Relaxed point defects in C2H2NS (P21/c)

Each is one defect in a periodic cell, named by the atoms that it adds and removes. Nearby atoms may have rearranged, and its site needn't be the most stable one. Unless it was free, the lattice is the bulk crystal's, which may come from another functional.

One interstitial S atom (C48H48N24S25, charge -2), loosely relaxed in r2SCAN+rVV10:
145
Lattice="-5.9362 0 9.5152 -6.6498 0 -9.4038 0 -14.5765 0" pbc="T T T"
H -7.228 -7.478 -8.198
C -5.868 -11.951 -8.014
C -7.068 -5.427 -7.929
N -7.477 -6.693 -7.563
C -5.868 -14.294 -7.539
H -7.217 -3.358 -7.29
C -7.522 -4.377 -7.087
C -6.723 -11.685 -6.992
H -7.059 -10.673 -6.802
N -6.722 -14.011 -6.525
C -8.284 -7.01 -6.514
S -4.751 -8.53 -6.298
C -7.179 -12.754 -6.175
C -8.338 -4.668 -6.04
N -4.685 -5.896 -5.862
H -6.972 -0.225 -5.9
N -8.708 -5.948 -5.775
H -4.7 -3.858 -5.478
H -8.739 -3.916 -5.37
H -5.291 -6.065 -5.035
S -8.211 -12.578 -4.882
H -9.294 -6.12 -4.933
S -3.972 -12.779 -4.745
S -6.898 -1.986 -4.522
H -5.683 -8.344 -4.401
H -9.748 -8.35 -4.175
H -6.088 -10.618 -4.098
H -10.114 -10.574 -3.609
N -6.249 -8.593 -3.57
H -8.068 -14.333 -3.454
C -2.506 -9.807 -3.45
C -6.566 -9.934 -3.41
H -3.847 -14.49 -3.325
N -10.345 -8.522 -3.35
C -7.913 -1.811 -3.205
S -6.344 -5.997 -3.069
S -10.533 -5.874 -3.117
C -3.764 -1.981 -3.128
C -10.614 -9.82 -3.012
C -2.512 -7.469 -2.948
C -6.774 -7.609 -2.814
N -8.32 -0.542 -2.828
N -4.132 -0.707 -2.721
H -4.054 -4.065 -2.628
H -8.091 -3.889 -2.602
C -7.417 -10.307 -2.405
C -3.336 -10.093 -2.413
C -4.322 -3.045 -2.385
C -8.392 -2.868 -2.393
H -7.657 -11.348 -2.237
H -3.665 -11.106 -2.224
N -7.663 -7.984 -1.861
N -3.348 -7.774 -1.925
C -9.158 -0.242 -1.801
C -5.011 -0.412 -1.726
S -1.232 -13.162 -1.56
C -7.99 -9.328 -1.588
C -3.756 -9.041 -1.551
S -9.599 -13.244 -1.458
S -5.435 -13.41 -1.37
C -5.182 -2.771 -1.367
H -3.593 -6.998 -1.288
C -9.22 -2.593 -1.349
H -7.933 -7.26 -1.183
N -5.508 -1.482 -1.055
N -9.584 -1.306 -1.075
N -1.2 -1.218 -1.15
H -5.657 -3.533 -0.759
H -9.622 -3.352 -0.687
H -1.212 -3.253 -0.723
H -1.795 -1.042 -0.32
S -8.928 -9.627 -0.191
S -4.722 -9.231 -0.213
S -0.676 -9.231 -0.199
H -6.097 -1.317 -0.22
H -10.176 -1.131 -0.243
S -3.48 -5.235 0.129
S -12.032 -5.207 0.25
H -2.418 -13.383 0.307
S -7.856 -5.267 0.252
H -10.783 -13.392 0.421
H -6.667 -13.663 0.471
H -3.07 -11.184 0.658
H -11.416 -11.183 0.841
H -7.305 -11.459 0.868
N -3.016 -13.207 1.137
N -11.391 -13.225 1.246
N -7.267 -13.496 1.3
S -7.603 -9.022 1.306
H -4.574 -7.465 1.305
C -3.442 -11.93 1.351
C -7.689 -12.224 1.534
C -4.476 -5.403 1.456
H -8.723 -7.534 1.585
C -8.873 -5.432 1.571
S -2.921 -1.253 1.594
S -11.312 -1.285 1.659
S -7.113 -1.532 1.764
C -3.42 -14.26 1.89
N -9.297 -6.683 1.946
N -4.843 -6.657 1.894
H -4.72 -3.305 1.955
C -7.628 -14.547 2.077
C -4.995 -4.319 2.214
H -9.055 -3.344 2.157
C -4.282 -11.643 2.38
C -9.364 -4.359 2.367
H -4.62 -10.628 2.55
C -8.517 -11.945 2.578
H -8.823 -10.922 2.76
N -4.26 -13.953 2.911
C -10.177 -6.965 2.932
C -5.598 -6.935 2.995
N -8.445 -14.249 3.118
S -2.071 -8.579 3.241
C -4.691 -12.682 3.258
C -5.841 -4.571 3.25
C -8.921 -12.99 3.439
C -10.219 -4.624 3.393
S -5.812 -8.483 3.562
N -6.14 -5.843 3.606
H -4.491 -0.152 3.562
H -6.302 -3.79 3.844
H -8.669 -0.451 3.771
H -6.715 -5.998 4.458
S -5.629 -12.452 4.618
S -4.449 -1.937 4.924
H -7.37 -8.351 5.048
S -8.641 -2.164 5.102
H -8.054 -10.557 5.384
N -8.035 -8.526 5.825
H -5.601 -14.261 5.988
S -7.985 -5.89 6.249
C -5.447 -1.742 6.254
N -5.864 -0.468 6.613
C -4.249 -7.463 6.687
H -5.595 -3.807 6.892
C -5.905 -2.788 7.089
C -4.893 -10.105 7.359
H -5.152 -11.13 7.59
C -6.709 -0.161 7.634
N -5.131 -7.769 7.673
C -5.499 -9.052 8.074
C -6.742 -2.502 8.124
H -5.461 -6.98 8.25

One interstitial S atom (C48H48N24S25, charge +1, atomic moments summing to 0.6 μB), loosely relaxed in r2SCAN+rVV10:
145
Lattice="-5.9362 0 9.5152 -6.6498 0 -9.4038 0 -14.5765 0" pbc="T T T"
H -7.208 -7.496 -8.259
C -5.949 -11.995 -7.983
C -6.971 -5.457 -7.959
N -7.424 -6.711 -7.61
C -5.846 -14.321 -7.439
H -7.078 -3.375 -7.332
C -7.404 -4.389 -7.131
C -6.763 -11.727 -6.928
H -7.12 -10.721 -6.747
C -8.269 -7.001 -6.582
N -6.661 -14.033 -6.391
C -7.147 -12.784 -6.059
C -8.244 -4.659 -6.094
S -4.723 -8.742 -5.99
N -8.649 -5.929 -5.833
C -4.429 -4.822 -5.817
H -6.885 -0.237 -5.752
N -4.764 -6.099 -5.561
H -8.633 -3.894 -5.43
H -4.863 -4.076 -5.155
S -3.865 -12.575 -5.044
H -9.257 -6.094 -5.009
S -8.123 -12.595 -4.723
H -5.353 -6.269 -4.709
S -6.866 -2.047 -4.357
H -5.878 -8.502 -4.141
H -3.825 -14.34 -3.741
H -6.547 -10.676 -3.727
C -2.482 -9.948 -3.374
C -3.525 -1.786 -3.398
H -8.001 -14.36 -3.288
N -6.516 -8.639 -3.335
C -6.946 -9.902 -3.078
S -10.455 -5.925 -3.118
C -7.972 -1.847 -3.119
N -4.011 -0.537 -3.069
C -2.518 -7.602 -2.934
S -6.394 -5.999 -2.88
H -8.36 -3.939 -2.693
H -3.509 -3.84 -2.666
N -8.341 -0.581 -2.719
C -6.93 -7.562 -2.625
C -3.865 -2.831 -2.495
C -3.347 -10.212 -2.359
C -8.599 -2.916 -2.431
H -3.667 -11.226 -2.153
C -7.812 -10.166 -2.064
C -4.797 -0.231 -2.002
H -8.144 -11.178 -1.866
N -3.388 -7.885 -1.929
C -9.246 -0.281 -1.751
S -5.377 -13.264 -1.736
N -7.838 -7.838 -1.653
S -1.244 -13.186 -1.594
C -3.828 -9.141 -1.563
S -9.676 -13.291 -1.395
C -9.499 -2.636 -1.44
C -4.62 -2.536 -1.404
C -8.273 -9.087 -1.268
H -3.644 -7.094 -1.311
N -5.073 -1.277 -1.174
H -8.185 -7.037 -1.13
N -9.791 -1.353 -1.112
N -1.152 -1.238 -1.141
H -10.062 -3.393 -0.903
H -4.906 -3.278 -0.667
H -1.169 -3.271 -0.72
S -4.856 -9.319 -0.26
H -10.387 -1.177 -0.279
H -5.596 -1.078 -0.304
H -1.705 -1.059 -0.279
S -0.641 -9.253 -0.223
S -9.292 -9.227 0.047
S -3.474 -5.361 0.14
S -11.908 -5.267 0.23
H -2.304 -13.381 0.335
H -6.365 -13.314 0.291
S -7.547 -3.487 0.418
H -10.855 -13.431 0.465
H -7.193 -11.153 0.595
S -7.872 -5.423 0.627
H -2.959 -11.19 0.695
H -11.547 -11.24 0.829
N -6.99 -13.152 1.104
H -4.766 -7.574 1.116
N -2.893 -13.207 1.173
N -11.446 -13.26 1.3
C -7.529 -11.917 1.289
C -3.327 -11.937 1.392
C -4.467 -5.549 1.465
H -9.119 -7.615 1.574
S -2.726 -1.245 1.683
S -6.516 -1.108 1.748
N -4.977 -6.795 1.771
S -11.246 -1.298 1.773
C -7.291 -14.206 1.906
C -9.039 -5.572 1.913
C -3.255 -14.258 1.954
N -9.392 -6.837 2.216
H -4.457 -3.493 2.191
C -8.398 -11.675 2.303
C -4.844 -4.494 2.345
C -4.164 -11.649 2.423
H -9.243 -3.485 2.449
H -8.813 -10.689 2.466
H -4.525 -10.641 2.585
C -9.523 -4.507 2.66
C -5.825 -7.083 2.796
N -8.22 -13.967 2.865
N -4.089 -13.95 2.981
S -6.427 -8.622 3.04
S -2.147 -8.554 3.122
C -8.773 -12.741 3.166
C -10.246 -7.17 3.234
C -4.589 -12.702 3.277
C -5.683 -4.768 3.381
H -8.425 -0.184 3.505
N -6.161 -6.024 3.584
H -4.339 -0.153 3.618
H -6.014 -4.013 4.087
H -6.766 -6.195 4.412
S -5.641 -12.51 4.562
S -8.517 -2.019 4.763
S -4.454 -1.962 4.905
H -7.422 -8.51 5.044
H -3.311 -8.377 5.007
H -3.904 -10.586 5.424
H -8 -10.716 5.499
N -3.914 -8.55 5.834
H -5.648 -14.285 5.924
N -8.016 -8.676 5.877
C -4.302 -9.829 6.092
S -7.967 -6.037 6.246
C -5.478 -1.755 6.209
C -4.319 -7.492 6.582
N -5.901 -0.491 6.559
H -5.645 -3.835 6.828
C -5.939 -2.813 7.037
C -5.133 -10.114 7.13
H -5.442 -11.133 7.332
N -5.166 -7.793 7.601
C -6.706 -0.179 7.611
C -5.592 -9.056 7.959
C -6.726 -2.521 8.107
H -5.411 -7.01 8.234

One interstitial S atom (C48H48N24S25, charge -1, atomic moments summing to 0.6 μB), loosely relaxed in r2SCAN+rVV10:
145
Lattice="-5.9362 0 9.5152 -6.6498 0 -9.4038 0 -14.5765 0" pbc="T T T"
H -7.215 -7.488 -8.199
C -5.867 -11.957 -7.999
C -7.062 -5.44 -7.929
N -7.471 -6.705 -7.57
C -5.873 -14.304 -7.537
H -7.206 -3.365 -7.293
C -7.511 -4.384 -7.09
C -6.721 -11.693 -6.976
H -7.049 -10.68 -6.776
N -6.729 -14.014 -6.524
C -8.276 -7.02 -6.518
S -4.747 -8.531 -6.315
C -7.188 -12.763 -6.164
C -8.324 -4.679 -6.042
N -4.685 -5.898 -5.861
H -6.981 -0.228 -5.901
N -8.694 -5.957 -5.777
H -4.707 -3.867 -5.467
H -8.722 -3.927 -5.369
H -5.289 -6.071 -5.032
S -8.221 -12.588 -4.87
H -9.274 -6.131 -4.933
S -3.999 -12.771 -4.752
S -6.908 -1.986 -4.516
H -5.684 -8.335 -4.399
H -9.75 -8.376 -4.201
H -6.121 -10.606 -4.091
N -6.24 -8.577 -3.56
H -8.108 -14.337 -3.474
C -2.537 -9.794 -3.469
H -3.886 -14.481 -3.354
C -6.58 -9.915 -3.399
N -10.355 -8.547 -3.377
C -7.909 -1.804 -3.196
S -6.291 -5.975 -3.054
S -10.471 -5.901 -3.089
C -3.761 -1.962 -3.128
C -2.492 -7.464 -2.938
C -6.731 -7.584 -2.795
N -8.347 -0.546 -2.838
N -4.16 -0.699 -2.742
H -4.009 -4.054 -2.605
H -8.033 -3.887 -2.568
C -7.433 -10.27 -2.383
C -3.354 -10.079 -2.424
C -4.293 -3.036 -2.37
C -8.354 -2.871 -2.369
H -7.697 -11.307 -2.216
H -3.697 -11.089 -2.24
N -3.31 -7.771 -1.901
N -7.593 -7.942 -1.817
C -9.179 -0.25 -1.805
C -5.028 -0.408 -1.737
S -1.279 -13.191 -1.588
C -7.959 -9.28 -1.564
S -9.661 -13.261 -1.483
C -3.745 -9.031 -1.541
S -5.481 -13.415 -1.393
H -3.545 -6.995 -1.258
C -5.147 -2.764 -1.348
C -9.182 -2.592 -1.327
N -1.188 -1.246 -1.152
H -7.851 -7.216 -1.136
N -9.574 -1.318 -1.062
N -5.497 -1.486 -1.049
H -5.604 -3.532 -0.732
H -9.563 -3.356 -0.656
H -1.163 -3.275 -0.721
H -1.787 -1.074 -0.321
S -8.933 -9.556 -0.17
S -0.641 -9.26 -0.199
S -4.689 -9.232 -0.19
H -6.086 -1.323 -0.21
H -10.167 -1.147 -0.227
S -3.482 -5.229 0.14
S -12.027 -5.225 0.247
H -2.422 -13.381 0.305
S -7.841 -5.247 0.276
H -10.793 -13.396 0.428
H -6.694 -13.648 0.458
H -3.073 -11.183 0.675
H -7.356 -11.449 0.845
H -11.407 -11.189 0.86
N -3.019 -13.206 1.136
N -7.294 -13.481 1.288
N -11.399 -13.23 1.254
S -7.593 -9.019 1.32
H -4.564 -7.467 1.31
C -3.448 -11.937 1.36
C -7.731 -12.215 1.514
C -4.481 -5.403 1.466
H -8.716 -7.515 1.582
C -8.866 -5.414 1.586
S -2.917 -1.256 1.582
S -11.312 -1.294 1.661
S -7.095 -1.514 1.769
C -3.423 -14.266 1.881
N -9.287 -6.671 1.947
N -4.841 -6.66 1.897
H -4.728 -3.301 1.959
C -7.634 -14.537 2.069
C -5 -4.315 2.219
H -9.056 -3.329 2.175
C -4.297 -11.651 2.382
C -9.363 -4.346 2.382
C -8.556 -11.939 2.561
H -4.637 -10.638 2.557
H -8.868 -10.917 2.743
N -4.271 -13.962 2.9
C -10.17 -6.962 2.931
C -5.595 -6.93 3.001
N -8.452 -14.233 3.109
C -4.715 -12.7 3.245
S -2.063 -8.588 3.231
C -5.85 -4.575 3.248
C -8.949 -12.984 3.43
C -10.22 -4.627 3.4
H -4.503 -0.164 3.546
S -5.79 -8.475 3.579
N -6.148 -5.845 3.611
H -6.32 -3.797 3.839
H -8.669 -0.433 3.765
H -6.723 -6.002 4.462
S -5.67 -12.479 4.594
S -4.439 -1.945 4.925
H -7.387 -8.347 5.033
S -8.648 -2.154 5.103
H -8.103 -10.544 5.355
H -3.57 -10.588 5.695
N -8.047 -8.519 5.815
H -5.636 -14.274 5.961
C -4.046 -9.831 6.31
S -7.943 -5.89 6.279
C -5.429 -1.74 6.252
N -5.884 -0.483 6.594
C -4.221 -7.48 6.687
H -5.535 -3.812 6.909
C -5.861 -2.797 7.099
C -4.949 -10.116 7.288
H -5.235 -11.138 7.503
C -6.724 -0.18 7.62
N -5.1 -7.788 7.678
C -5.502 -9.056 8.053
C -6.709 -2.516 8.123
H -5.417 -6.997 8.267

C in place of one H atom (C49H47N24S24, charge -1), loosely relaxed in r2SCAN+rVV10:
144
Lattice="-5.9362 0 9.5152 -6.6498 0 -9.4038 0 -14.5765 0" pbc="T T T"
H -7.241 -7.535 -8.278
C -5.908 -12.008 -8.075
C -6.949 -5.516 -7.904
N -7.449 -6.767 -7.612
C -5.827 -14.339 -7.549
C -6.772 -11.748 -7.059
H -6.938 -3.476 -7.15
C -7.313 -4.48 -7
H -7.128 -10.741 -6.879
C -8.291 -7.074 -6.589
N -6.696 -14.059 -6.544
C -7.193 -12.813 -6.216
S -4.752 -8.515 -6.033
C -8.127 -4.777 -5.954
H -6.922 -0.265 -5.904
N -8.596 -6.037 -5.764
N -4.411 -5.88 -5.791
H -4.198 -3.825 -5.521
H -8.447 -4.041 -5.225
S -8.212 -12.645 -4.911
S -4.015 -12.595 -4.908
H -9.197 -6.207 -4.935
H -4.962 -5.965 -4.932
H -6.603 -10.282 -4.365
S -6.783 -2.014 -4.449
H -5.947 -8.098 -4.289
H -8.051 -14.381 -3.454
H -3.877 -14.312 -3.518
C -6.946 -9.693 -3.524
N -6.556 -8.403 -3.5
C -2.809 -9.752 -3.388
C -3.596 -1.761 -3.189
S -10.357 -5.954 -3.059
C -7.799 -1.833 -3.14
N -4.091 -0.516 -2.865
N -8.279 -0.585 -2.813
C -2.587 -7.471 -2.723
S -6.207 -5.954 -2.6
H -8.118 -11.167 -2.525
C -7.747 -10.151 -2.519
C -6.815 -7.52 -2.506
H -7.877 -3.91 -2.479
H -3.651 -3.831 -2.514
C -3.64 -10.038 -2.355
C -8.227 -2.9 -2.298
C -4.01 -2.823 -2.338
H -4.053 -11.031 -2.23
C -4.952 -0.228 -1.852
C -9.138 -0.292 -1.797
N -3.424 -7.771 -1.699
S -5.525 -13.26 -1.582
S -1.282 -13.261 -1.58
S -9.642 -13.306 -1.502
C -8.14 -9.315 -1.465
C -3.947 -9.018 -1.415
N -7.563 -7.984 -1.428
C -9.085 -2.626 -1.28
C -4.858 -2.556 -1.311
N -5.31 -1.294 -1.088
N -1.126 -1.305 -1.102
H -3.627 -7.003 -1.032
N -9.522 -1.36 -1.047
H -9.481 -3.387 -0.613
H -5.208 -3.32 -0.624
H -1.068 -3.331 -0.646
S -0.677 -9.29 -0.286
H -5.916 -1.123 -0.262
H -1.731 -1.137 -0.275
S -9.184 -9.812 -0.248
C -7.702 -7.322 -0.237
H -10.12 -1.189 -0.215
S -4.856 -9.247 -0.036
S -7.844 -5.651 0.08
H -2.442 -13.449 0.304
S -11.921 -5.291 0.27
H -10.773 -13.432 0.393
H -6.595 -13.367 0.377
S -3.597 -5.253 0.355
H -8.221 -7.911 0.512
H -3.13 -11.261 0.673
H -11.47 -11.245 0.765
H -7.185 -11.159 0.841
N -3.046 -13.285 1.133
N -11.387 -13.271 1.216
N -7.188 -13.203 1.213
H -4.883 -7.497 1.289
C -3.487 -12.019 1.363
C -7.592 -11.932 1.483
C -8.82 -5.726 1.529
C -4.662 -5.458 1.627
S -7.063 -1.263 1.625
S -2.873 -1.327 1.619
S -11.213 -1.318 1.693
C -7.595 -14.282 1.931
C -3.412 -14.346 1.899
N -9.281 -6.918 1.923
N -5.133 -6.718 1.932
H -8.66 -3.568 1.98
C -9.061 -4.535 2.262
H -4.77 -3.397 2.297
C -4.32 -11.743 2.399
C -8.453 -11.677 2.508
C -5.115 -4.409 2.469
H -4.675 -10.735 2.578
H -8.793 -10.666 2.704
N -4.26 -14.057 2.921
N -8.457 -14.005 2.942
S -2.254 -8.609 3.036
C -10.056 -7.023 3
C -5.944 -7.034 2.979
C -8.917 -12.752 3.307
C -4.73 -12.804 3.253
S -6.405 -8.605 3.3
C -9.861 -4.66 3.36
C -5.941 -4.702 3.51
H -4.478 -0.259 3.57
H -8.697 -0.219 3.567
N -6.339 -5.979 3.742
H -6.321 -3.959 4.203
S -5.724 -12.614 4.577
H -6.911 -6.156 4.589
H -3.292 -8.389 5
S -4.357 -1.998 4.991
S -8.515 -1.94 5.016
H -7.615 -8.342 5.147
H -4.001 -10.563 5.308
H -8.453 -10.485 5.383
N -3.892 -8.561 5.828
H -5.598 -14.34 5.996
C -4.357 -9.822 6.014
N -8.219 -8.509 5.974
C -5.358 -1.795 6.308
C -4.246 -7.514 6.616
S -7.905 -5.931 6.564
N -5.826 -0.542 6.643
C -5.206 -10.109 7.033
H -5.441 -3.862 6.978
H -5.574 -11.115 7.187
C -5.787 -2.851 7.158
N -5.091 -7.824 7.635
C -6.682 -0.241 7.656
C -5.599 -9.072 7.921
C -6.632 -2.574 8.186
H -5.31 -7.055 8.296

C in place of one H atom (C49H47N24S24, charge +2, atomic moments summing to 0.6 μB), loosely relaxed in r2SCAN+rVV10:
144
Lattice="-5.9362 0 9.5152 -6.6498 0 -9.4038 0 -14.5765 0" pbc="T T T"
H -7.118 -7.542 -8.263
C -6.117 -12.1 -8.046
C -6.866 -5.507 -7.967
N -7.342 -6.753 -7.624
C -5.954 -14.389 -7.399
H -6.997 -3.413 -7.379
C -7.325 -4.425 -7.171
C -6.909 -11.788 -6.988
H -7.28 -10.781 -6.845
C -8.213 -7.027 -6.615
N -6.767 -14.072 -6.357
C -7.255 -12.816 -6.068
C -8.181 -4.682 -6.143
N -8.59 -5.949 -5.874
S -4.546 -8.448 -5.691
H -6.965 -0.258 -5.685
N -4.541 -5.746 -5.614
H -4.613 -3.671 -5.586
H -8.573 -3.906 -5.491
S -3.936 -12.541 -5.084
H -9.211 -6.107 -5.057
H -5.165 -5.809 -4.795
S -8.212 -12.575 -4.72
S -6.921 -2.051 -4.307
H -5.863 -8.28 -4.031
H -6.67 -10.44 -3.861
H -3.877 -14.347 -3.727
H -8.095 -14.353 -3.287
C -2.436 -10.015 -3.304
C -3.579 -1.788 -3.339
N -6.521 -8.464 -3.243
C -7.014 -9.715 -3.128
S -10.343 -5.983 -3.143
N -4.069 -0.535 -3.051
C -7.96 -1.825 -3.02
C -2.44 -7.659 -2.88
N -8.382 -0.561 -2.674
S -6.18 -5.876 -2.578
H -3.534 -3.819 -2.557
C -6.778 -7.407 -2.414
H -8.201 -3.903 -2.448
C -3.92 -2.817 -2.419
C -3.329 -10.253 -2.304
C -8.481 -2.883 -2.223
H -3.684 -11.257 -2.106
C -7.922 -10.055 -2.129
H -8.334 -11.057 -2.049
C -4.889 -0.215 -2.01
N -3.316 -7.924 -1.874
S -5.484 -13.251 -1.772
C -9.269 -0.252 -1.69
S -1.312 -13.262 -1.616
C -3.793 -9.166 -1.519
S -9.773 -13.264 -1.395
N -7.635 -7.768 -1.389
C -4.718 -2.507 -1.361
C -8.219 -9.031 -1.274
H -3.561 -7.124 -1.262
C -9.359 -2.593 -1.229
N -5.187 -1.249 -1.179
N -1.138 -1.3 -1.114
N -9.732 -1.312 -0.976
H -1.091 -3.321 -0.653
H -9.844 -3.342 -0.608
H -5.008 -3.234 -0.609
H -5.795 -1.07 -0.357
C -8.202 -7.153 -0.294
H -1.724 -1.129 -0.274
S -4.86 -9.312 -0.237
S -0.538 -9.278 -0.241
H -10.332 -1.138 -0.147
S -9.142 -8.592 0.117
S -3.444 -5.35 0.146
H -6.543 -13.421 0.195
H -2.441 -13.495 0.29
S -7.955 -5.561 0.255
S -11.753 -5.352 0.254
H -10.997 -13.538 0.45
H -3.104 -11.308 0.645
H -7.088 -11.22 0.634
H -11.768 -11.375 0.715
N -7.144 -13.25 1.023
N -3.043 -13.326 1.119
H -4.768 -7.561 1.092
N -11.589 -13.361 1.283
C -3.472 -12.056 1.34
C -7.54 -11.973 1.274
S -7.085 -1.302 1.444
C -4.456 -5.532 1.452
S -2.848 -1.358 1.632
C -7.584 -14.315 1.746
N -4.982 -6.779 1.75
C -8.803 -5.592 1.779
C -3.405 -14.38 1.899
H -9.07 -3.434 1.905
S -11.299 -1.356 1.864
H -4.476 -3.474 2.178
C -8.405 -11.694 2.284
H -8.406 -7.574 2.292
C -4.852 -4.481 2.329
C -9.291 -4.411 2.324
C -4.308 -11.77 2.372
N -9.066 -6.771 2.393
H -4.659 -10.759 2.541
H -8.707 -10.68 2.512
N -8.45 -14.016 2.752
C -5.832 -7.062 2.763
N -4.254 -14.075 2.916
S -6.505 -8.598 2.955
C -8.881 -12.756 3.11
S -2.112 -8.575 3.083
C -4.738 -12.822 3.228
C -10.006 -6.927 3.386
C -5.674 -4.761 3.376
C -10.106 -4.531 3.438
H -8.718 -0.226 3.366
N -6.144 -6.026 3.577
H -4.484 -0.274 3.568
H -5.992 -4.013 4.097
H -6.734 -6.211 4.416
S -5.765 -12.615 4.529
S -8.563 -2.033 4.82
H -3.345 -8.416 4.884
S -4.42 -2.018 4.941
H -7.349 -8.591 5.123
H -4.016 -10.617 5.266
H -7.964 -10.796 5.577
N -3.944 -8.587 5.718
H -5.674 -14.355 5.926
C -4.349 -9.861 5.972
N -7.94 -8.751 5.952
S -7.891 -6.1 6.281
C -5.431 -1.811 6.255
C -4.264 -7.533 6.515
N -5.896 -0.555 6.579
H -5.516 -3.879 6.929
C -5.122 -10.147 7.055
C -5.852 -2.866 7.113
H -5.454 -11.162 7.248
N -5.082 -7.831 7.56
C -6.719 -0.246 7.617
C -5.529 -9.089 7.915
H -5.298 -7.051 8.208
C -6.663 -2.574 8.164

C in place of one N atom (C49H48N23S24, charge +1), loosely relaxed in r2SCAN+rVV10:
144
Lattice="-5.9362 0 9.5152 -6.6498 0 -9.4038 0 -14.5765 0" pbc="T T T"
C -6.099 -12.021 -8.218
H -7.23 -7.489 -8.219
C -6.969 -5.463 -7.874
N -7.449 -6.717 -7.562
C -5.507 -14.176 -7.369
C -6.888 -11.703 -7.154
H -7.458 -10.779 -7.163
H -7.038 -3.404 -7.174
C -7.39 -4.415 -7.011
C -8.306 -7.02 -6.551
S -4.735 -8.648 -6.282
C -6.991 -12.618 -6.074
C -5.902 -13.67 -6.019
C -8.234 -4.699 -5.984
N -8.672 -5.967 -5.774
N -4.518 -6.043 -5.757
H -6.123 -14.491 -5.33
H -8.6 -3.952 -5.288
S -4.473 -12.667 -5.227
H -4.402 -4.036 -5.25
S -8.131 -12.571 -4.887
H -5.126 -6.209 -4.932
H -9.273 -6.138 -4.944
H -5.848 -8.406 -4.382
S -6.759 -2.083 -4.36
H -6.478 -10.589 -4.039
N -6.44 -8.585 -3.548
H -7.992 -14.415 -3.387
H -3.861 -14.262 -3.381
C -2.609 -9.923 -3.415
C -6.858 -9.857 -3.336
C -3.624 -1.718 -3.172
C -7.814 -1.882 -3.093
S -6.262 -5.982 -3.022
S -10.378 -5.929 -3.035
C -2.586 -7.59 -2.896
C -6.808 -7.538 -2.762
N -8.278 -0.615 -2.774
N -4.107 -0.482 -2.792
H -3.624 -3.796 -2.52
C -3.465 -10.206 -2.399
H -7.964 -3.95 -2.435
C -7.685 -10.164 -2.303
C -8.3 -2.934 -2.267
C -3.988 -2.795 -2.32
H -3.789 -11.22 -2.195
H -8.014 -11.181 -2.127
N -3.458 -7.887 -1.894
C -9.165 -0.306 -1.793
C -4.957 -0.218 -1.763
S -1.331 -13.243 -1.653
N -7.654 -7.859 -1.744
C -3.914 -9.144 -1.561
S -9.683 -13.316 -1.528
S -5.527 -13.251 -1.476
C -8.111 -9.122 -1.434
C -9.175 -2.641 -1.271
C -4.813 -2.552 -1.267
H -3.69 -7.109 -1.248
H -7.88 -7.091 -1.084
N -9.594 -1.363 -1.053
N -1.118 -1.275 -1.123
N -5.289 -1.302 -1.019
H -1.056 -3.3 -0.658
H -9.585 -3.391 -0.601
H -5.14 -3.33 -0.584
S -0.737 -9.204 -0.265
H -1.713 -1.101 -0.29
S -4.916 -9.351 -0.245
H -10.197 -1.173 -0.239
H -5.894 -1.151 -0.194
S -9.106 -9.358 -0.113
S -3.524 -5.378 0.204
H -10.972 -13.455 0.257
H -2.391 -13.42 0.31
S -11.89 -5.257 0.333
S -7.751 -5.343 0.337
H -6.572 -13.318 0.444
H -11.923 -11.354 0.447
H -3.095 -11.238 0.653
H -7.191 -11.126 0.913
N -2.992 -13.253 1.139
N -11.417 -13.237 1.173
H -4.808 -7.598 1.173
N -7.223 -13.163 1.251
C -3.451 -11.994 1.347
H -9.018 -7.579 1.316
C -7.634 -11.916 1.514
C -4.516 -5.577 1.528
S -2.79 -1.291 1.645
C -8.743 -5.553 1.66
S -7.11 -1.232 1.67
N -5.017 -6.826 1.832
C -7.65 -14.271 1.941
C -3.346 -14.317 1.91
S -11.058 -1.183 1.886
N -9.237 -6.804 1.967
H -4.513 -3.526 2.258
C -4.304 -11.721 2.371
C -4.892 -4.529 2.414
H -8.761 -3.501 2.379
C -8.606 -11.67 2.471
H -4.672 -10.715 2.536
C -9.134 -4.505 2.539
H -9.004 -10.673 2.631
N -8.593 -14.005 2.9
N -4.205 -14.02 2.926
C -5.855 -7.122 2.859
C -10.095 -7.097 2.98
C -9.119 -12.781 3.128
S -6.419 -8.675 3.126
S -2.216 -8.573 3.114
C -4.718 -12.776 3.228
C -5.72 -4.813 3.452
H -8.826 -0.22 3.549
C -9.983 -4.783 3.562
H -4.431 -0.224 3.575
N -6.188 -6.073 3.654
H -6.049 -4.068 4.169
S -5.767 -12.591 4.517
H -6.793 -6.242 4.481
S -4.383 -1.98 4.941
H -7.515 -8.482 5.043
H -3.326 -8.372 5.026
S -8.62 -1.865 4.975
H -8.118 -10.674 5.441
H -4.033 -10.552 5.365
H -5.639 -14.326 5.933
N -8.127 -8.652 5.865
N -3.927 -8.54 5.857
C -4.387 -9.801 6.065
C -5.389 -1.78 6.258
S -7.975 -6.036 6.353
C -4.286 -7.483 6.634
N -5.861 -0.525 6.585
H -5.467 -3.846 6.94
C -5.235 -10.079 7.089
C -5.812 -2.834 7.116
H -5.606 -11.085 7.248
C -6.703 -0.224 7.606
N -5.139 -7.776 7.651
C -5.641 -9.023 7.951
C -6.633 -2.549 8.161
H -5.361 -6.999 8.301
